Relaxed surfaces of SeAs2Li8 (R-3m)

Miller indices refer to the conventional cell with roughly a = 4.3 Å, c = 33.4 Å. A slab's termination, or an adsorbate's site, needn't be the most stable one. Unless it was free, the lattice is the bulk crystal's, which may come from another functional.

A (0001) slab (2 As, 8 Li and 1 Se atoms), relaxed in r2SCAN+rVV10 with the first 4 atoms held:
11
Lattice="4.3074 0 0 -2.1537 3.7303 0 0 0 23.7605" pbc="T T F"
Li 0 2.487 10.435
As 2.154 1.243 11.622
Li 0 0 11.657
Li 0 2.487 12.944
Li 0 0 7.326
Se 0 2.487 7.932
Li 2.154 1.243 8.923
Li 2.154 1.243 14.209
Li 0 0 15.468
As 0 2.487 15.567
Li 2.154 1.243 16.696

A (10-11) slab (6 As, 24 Li and 3 Se atoms), relaxed in r2SCAN+rVV10:
33
Lattice="4.3074 0 0 -2.1537 11.3176 0 0 0 25.6063" pbc="T T F"
Li 2.154 7.464 7.091
As 0 7.584 8.328
Li 0 10.189 8.273
Li 0 5.055 8.566
Li 0 2.396 8.904
Se 2.154 11.286 9.159
Li 2.154 8.844 9.486
Li 2.154 6.366 9.648
As 2.154 3.771 9.731
Li 2.154 1.048 10.245
Li 0 7.77 10.819
Li 0 3.986 11.057
Li 2.154 10.667 11.705
As 2.154 7.947 12.061
Li 2.154 5.371 12.228
Li 2.154 2.868 12.454
Se 2.154 0.41 12.803
Li 0 9.269 13.153
Li 0 6.767 13.379
As 0 4.19 13.545
Li 0 1.47 13.902
Li 2.154 8.151 14.55
Li 2.154 4.368 14.788
Li 0 11.089 15.361
As 0 8.366 15.875
Li 0 5.771 15.958
Li 0 3.293 16.121
Se 0 0.851 16.448
Li 2.154 9.741 16.703
Li 2.154 7.082 17.04
Li 2.154 1.948 17.333
As 2.154 4.554 17.278
Li 0 4.673 18.516

A (10-14) slab (8 As, 32 Li and 4 Se atoms), relaxed in r2SCAN+rVV10 with the first 21 atoms held:
44
Lattice="4.3074 0 0 0 12.2996 0 0 0 29.2645" pbc="T T F"
As 0 6.938 11.565
Li 2.154 2.88 11.999
Li 0 12.143 11.982
Li 2.154 8.526 12.222
Li 0 4.56 12.616
Li 2.154 6.231 13.237
Li 0 2.265 13.631
Li 0 7.911 13.853
Li 2.154 10.948 13.87
As 2.154 3.853 14.288
Se 0 0 14.632
As 2.154 8.446 14.977
Li 2.154 1.352 15.394
Li 0 4.388 15.411
Li 0 10.034 15.634
Li 2.154 6.069 16.028
Li 0 7.739 16.649
Li 2.154 3.774 17.042
Li 0 0.157 17.282
Li 2.154 9.42 17.265
As 0 5.362 17.7
Li 0 4.926 7.02
Li 2.154 7.931 7.272
Se 0 9.293 7.877
As 2.154 5.45 8.152
Li 2.154 10.303 8.676
Li 0 7.033 8.836
Li 2.154 3.173 9.239
Li 0 4.747 9.818
Li 2.154 0.811 10.419
Li 2.154 6.419 10.441
Li 0 9.414 10.46
As 0 2.308 10.775
Se 2.154 10.804 11.227
Se 2.154 1.526 18.002
Li 0 2.811 18.463
As 0 10.024 18.475
Li 2.154 5.893 18.85
Li 2.154 11.555 18.895
Li 0 7.61 19.434
Li 2.154 9.16 19.983
Li 0 5.425 20.601
As 2.154 6.905 21.1
Li 0 7.55 22.224
